Relaxed structures: GaS on Bi2Te2Se

In the stack, the two sheets are strained by up to about 3% to share a cell.

The stack (Bi6Ga8S8Se3Te6), relaxed in r2SCAN+rVV10:
31
Lattice="7.289 0 0 -3.6445 6.3125 0 0 0 29.3777" pbc="T T F"
Te 0 0.004 6.948
Te 3.645 2.108 6.947
Te 0 4.212 6.949
Bi 2.429 0.003 8.74
Bi -1.215 2.108 8.739
Bi 2.43 4.214 8.74
Se 1.209 2.108 10.626
Se -2.427 4.218 10.623
Se 1.217 6.31 10.624
Bi -0.002 0.006 12.508
Bi 3.645 2.109 12.508
Bi 0.001 4.21 12.507
Te 2.436 0.021 14.294
Te 6.063 2.107 14.308
Te 2.434 4.198 14.302
S 0.319 2.274 17.815
S 3.952 2.272 17.802
S -1.516 5.414 17.839
S 2.129 5.441 17.825
Ga 0.308 0.17 18.864
Ga 3.951 0.173 18.861
Ga -1.513 3.308 18.863
Ga 2.136 3.324 18.857
Ga 0.311 0.166 21.296
Ga 3.954 0.167 21.296
Ga -1.511 3.315 21.296
Ga 2.135 3.322 21.295
S 0.312 2.271 22.339
S 3.953 2.271 22.34
S -1.513 5.425 22.336
S 2.131 5.428 22.337
